Relaxed structures: Fm-3m Na2O(110) on F-43m SiGe(110)

1 cell of Na2O(110) on 1 of SiGe(110), with [1-10] along [1-10]; the film is strained by +1.3% and +1.3% in the plane and −0.7% along its normal. The learned potential PET-MAD placed the film on the substrate, for up to three pairs of terminations. DFT then relaxed up to 6 Å on each side of the interface, with the rest of the substrate held and the rest of the film rigid, and the same atoms of each slab alone.

The interface (12 Ge, 2 H, 20 Na, 10 O and 12 Si atoms), relaxed in r2SCAN+rVV10:
56
Lattice="3.9106 0 0 0 5.5305 0 0 0 56" pbc="T T F"
H 0.014 0.519 7.042
H 1.962 3.64 7.012
Si 0.007 1.399 8.249
Ge 1.963 2.748 8.264
Ge 0.007 0.002 10.184
Si 1.961 4.153 10.183
Si 0.003 1.384 12.137
Ge 1.959 2.767 12.139
Ge 0 0 14.093
Si 1.955 4.148 14.093
Si 0 1.383 16.048
Ge 1.955 2.765 16.048
Ge 0 0 18.003
Si 1.955 4.148 18.003
Si 0 1.383 19.959
Ge 1.955 2.765 19.959
Ge 0 0 21.914
Si 1.955 4.148 21.914
Si 0 1.383 23.869
Ge 1.955 2.765 23.869
Ge 3.909 5.519 25.783
Si 1.954 4.144 25.868
Si 3.908 1.413 27.679
Ge 1.952 2.783 27.882
Ge 3.907 0.083 29.589
Si 1.951 4.309 29.827
Na 3.906 2.454 30.928
O 1.951 3.696 31.433
Na 3.905 5.061 32.161
Na 1.95 2.429 33.439
O 3.904 1.029 33.865
Na 1.949 5.404 34.031
Na 3.904 2.473 35.639
O 1.949 3.862 35.682
Na 3.904 5.204 35.803
O 3.904 1.098 37.644
Na 1.949 2.48 37.644
Na 1.948 5.247 37.644
Na 3.904 2.482 39.561
O 1.949 3.864 39.561
Na 3.904 5.246 39.561
O 3.904 1.098 41.479
Na 1.949 2.48 41.479
Na 1.948 5.247 41.479
Na 3.904 2.482 43.396
O 1.949 3.864 43.396
Na 3.904 5.246 43.396
O 3.905 1.098 45.282
Na 1.949 2.474 45.3
Na 1.948 5.253 45.3
Na 3.905 2.49 47.197
Na 3.904 5.236 47.196
O 1.948 3.864 47.284
O 3.906 1.098 48.999
Na 1.95 2.365 49.151
Na 1.952 5.359 49.151

The strained slab of Fm-3m Na2O(110) alone (20 Na and 10 O atoms), relaxed in r2SCAN+rVV10:
30
Lattice="3.9106 0 0 0 5.5305 0 0 0 30.72" pbc="T T F"
Na 3.903 2.707 6.729
Na 3.901 5.243 6.729
O 1.945 3.977 6.881
O 3.899 1.212 8.596
Na 1.945 2.585 8.684
Na 1.945 5.369 8.683
Na 3.899 2.601 10.58
O 1.945 3.977 10.598
Na 3.9 5.352 10.58
O 3.899 1.212 12.484
Na 1.944 2.594 12.484
Na 1.944 5.36 12.484
Na 3.899 2.595 14.401
O 1.944 3.977 14.401
Na 3.9 5.359 14.401
O 3.899 1.212 16.319
Na 1.944 2.594 16.319
Na 1.944 5.36 16.319
Na 3.899 2.595 18.236
O 1.944 3.977 18.236
Na 3.9 5.359 18.236
O 3.901 1.212 20.122
Na 1.945 2.587 20.14
Na 1.944 5.367 20.14
Na 3.9 2.603 22.037
Na 3.9 5.35 22.036
O 1.944 3.977 22.124
O 3.901 1.212 23.839
Na 1.946 2.478 23.991
Na 1.948 5.473 23.991
